Relaxed surfaces of GdLiS2 (R-3m)

Miller indices refer to the conventional cell with roughly a = 4.0 Å, c = 18.6 Å. A slab's termination, or an adsorbate's site, needn't be the most stable one. Unless it was free, the lattice is the bulk crystal's, which may come from another functional.

A (0001) slab (6 Gd, 6 Li and 12 S atoms, net moment 42 μB), relaxed in r2SCAN:
24
Lattice="3.9547 0 0 0 6.8498 0 0 0 33.9226" pbc="T T F"
Li 0 0.075 8.307
S 1.977 5.787 9.161
S 0 2.219 9.287
Gd 0 4.534 10.706
Gd 1.977 1.159 10.859
S 1.977 3.478 12.314
S 0 6.789 12.351
Li 1.977 5.692 13.832
Li 0 2.302 13.912
S 1.977 1.146 15.403
S 0 4.563 15.411
Gd 0 0 16.961
Gd 1.977 3.425 16.961
S 0 2.286 18.511
S 1.977 5.704 18.52
Li 0 4.548 20.011
Li 1.977 1.158 20.09
S 0 0.061 21.571
S 1.977 3.372 21.609
Gd 1.977 5.691 23.064
Gd 0 2.316 23.216
S 0 4.631 24.635
S 1.977 1.062 24.762
Li 0 6.774 25.616

A (0001) slab (3 Gd, 3 Li and 6 S atoms, net moment 21 μB), relaxed in r2SCAN with the first 6 atoms held:
12
Lattice="3.9547 0 0 -1.9774 3.4249 0 0 0 32.3856" pbc="T T F"
S 0 0 12.334
Li 0 2.283 13.871
S 1.977 1.142 15.408
Gd 0 0 16.961
S 0 2.283 18.515
Li 1.977 1.142 20.052
Li 0 0 8.367
S 0 2.283 9.061
Gd 1.977 1.142 10.848
S 0 0 21.432
Gd 0 2.283 23.081
S 1.977 1.142 24.471

A (10-17) slab (12 Gd, 12 Li and 24 S atoms, net moment 84 μB), relaxed in r2SCAN:
48
Lattice="7.9094 0 0 -1.9774 10.1028 0 0 0 27.9521" pbc="T T F"
Li 0.001 5.161 8.065
S 1.908 3.698 8.2
S 6.008 3.694 8.204
Gd 3.953 1.939 8.828
Gd 0.009 1.85 8.945
S 2.019 0.094 9.262
S 5.897 0.104 9.251
Li 5.815 8.599 9.963
Li 2.032 8.685 9.963
S -0.002 6.538 10.179
S 3.959 6.597 10.325
Gd 2.006 4.724 10.756
Gd 5.907 4.717 10.759
S 3.954 2.836 11.335
S 0.005 2.854 11.406
Li 2.018 0.947 11.806
Li 5.898 0.949 11.813
S 5.928 9.247 12.397
S 1.98 9.263 12.448
Gd -0.001 7.383 12.881
Gd 3.955 7.364 12.941
S 1.958 5.528 13.411
S 5.952 5.528 13.416
Li 0.004 3.71 13.93
Li 3.951 3.684 14.022
S 1.997 1.866 14.541
S 5.912 1.866 14.536
Gd -0.001 0.03 15.012
Gd 3.955 0.011 15.071
S -0.003 8.234 15.504
S 3.958 8.249 15.555
Li 1.937 6.447 16.146
Li 5.966 6.445 16.14
S 3.95 4.539 16.547
S 0 4.558 16.617
Gd 1.948 2.669 17.196
Gd 5.957 2.677 17.193
S -0.004 0.797 17.627
S 3.957 0.855 17.773
Li -0.055 8.812 17.989
Li 4.072 8.898 17.989
S 1.936 7.299 18.69
S 5.967 7.289 18.701
Gd 3.946 5.544 19.007
Gd 0.002 5.455 19.124
S 5.856 3.699 19.748
S 2.047 3.696 19.752
Li 3.954 2.232 19.887

A (10-14) slab (6 Gd, 6 Li and 12 S atoms, net moment 42 μB), relaxed in r2SCAN:
24
Lattice="3.9547 0 0 0 7.6848 0 0 0 29.163" pbc="T T F"
S 0 3.458 7.679
S 0 7.363 7.659
Gd 1.977 1.518 7.792
Li 1.977 5.619 7.891
Li 0 7.44 10.32
Gd 0 3.626 10.414
S 1.977 5.551 10.442
S 1.977 1.681 10.454
Li 1.977 1.812 13.237
S 0 3.721 13.189
Gd 1.977 5.656 13.206
S 0 7.582 13.206
Li 0 3.838 15.926
S 1.977 1.929 15.974
S 1.977 5.752 15.957
Gd 0 7.678 15.957
S 0 0.098 18.721
Gd 1.977 2.023 18.749
S 0 3.969 18.709
Li 1.977 5.895 18.843
Li 0 0.031 21.272
Gd 0 4.132 21.371
S 1.977 2.191 21.484
S 1.977 5.971 21.504

A (1 0 -1 10) slab (7 Gd, 7 Li and 14 S atoms, net moment 49 μB), relaxed in r2SCAN:
28
Lattice="3.9547 0 0 0 12.9821 0 0 0 26.8088" pbc="T T F"
S 0 6.401 7.705
Gd 1.977 4.797 8.593
Li 0 11.144 9.043
S 0 3.049 9.334
S 1.977 9.749 9.268
Gd 0 7.848 9.94
Li 1.977 1.756 10.265
S 1.977 6.161 10.917
S 0 12.618 10.951
Li 0 4.366 11.586
Gd 1.977 10.832 11.825
S 0 9.082 12.509
S 1.977 2.68 12.594
Gd 0 0.935 13.404
Li 1.977 7.426 13.404
S 1.977 12.171 14.214
S 0 5.77 14.3
Gd 1.977 4.019 14.984
Li 0 10.486 15.223
S 0 2.234 15.858
S 1.977 8.691 15.892
Li 1.977 0.114 16.544
Gd 0 7.003 16.869
S 1.977 5.102 17.541
S 0 11.803 17.475
Li 0 3.708 17.766
Gd 1.977 10.055 18.216
S 0 8.451 19.104
